Relaxed structures from a DFT study of these cases:
- bulk tetragonal (P4mm) PbTiO3; stress-free
- bulk fcc Cu; stress-free
- a shorted capacitor of tetragonal (P4mm) PbTiO3 (001) between Cu(001) electrodes; 17 cation planes thick, ending in PbO, fcc Cu strained to fit the film, abrupt single-domain model

They can include metastable forms, forms that only their symmetry keeps from distorting, and reference structures, such as a clean host or a free molecule. Many lattices were held, and may come from another functional. Learned potentials proposed many of the starting structures, and made any amorphous part.

A periodic stack of film and electrode (12 Cu, 25 O, 9 Pb and 8 Ti atoms), relaxed in r2SCAN+rVV10 with its third lattice vector free:
54
Lattice="3.8785 0 0 0 3.8785 0 0 1.9393 45.3727" pbc="T T T"
Pb 0 3.879 0.128
O 0 1.939 1.706
O 1.939 3.879 1.707
Ti 1.939 1.939 1.936
O 1.939 1.939 3.751
Pb 0 3.879 4.138
O 0 1.939 5.787
O 1.939 3.879 5.787
Ti 1.939 1.939 6.066
O 1.939 1.939 7.864
Pb 0 3.879 8.235
O 0 1.939 9.893
O 1.939 3.879 9.893
Ti 1.939 1.939 10.177
O 1.939 1.939 11.974
Pb 0 3.879 12.343
O 0 1.939 14.002
O 1.939 3.879 14.002
Ti 1.939 1.939 14.285
O 1.939 1.939 16.083
Pb 0 3.879 16.452
O 0 1.939 18.111
O 1.939 3.879 18.111
Ti 1.939 1.939 18.395
O 1.939 1.939 20.192
Pb 0 3.879 20.562
O 0 1.939 22.221
O 1.939 3.879 22.221
Ti 1.939 1.939 22.504
O 1.939 1.939 24.302
Pb 0 3.879 24.671
O 0 1.939 26.331
O 1.939 3.879 26.331
Ti 1.939 1.939 26.615
O 1.939 1.939 28.412
Pb 0 3.879 28.782
O 0 1.939 30.442
O 1.939 3.879 30.441
Ti 1.939 1.939 30.732
O 1.939 1.939 32.54
Pb 0 3.879 32.885
Cu 1.939 1.939 35.256
Cu 0 3.879 35.459
Cu 0 1.939 36.884
Cu 1.939 3.879 36.881
Cu 1.939 1.939 38.436
Cu 0 3.879 38.437
Cu 0 1.939 39.966
Cu 1.939 3.879 39.96
Cu 1.939 1.939 41.498
Cu 0 3.879 41.504
Cu 0 1.939 42.899
Cu 1.939 3.879 43.219
O 1.939 3.879 45.092
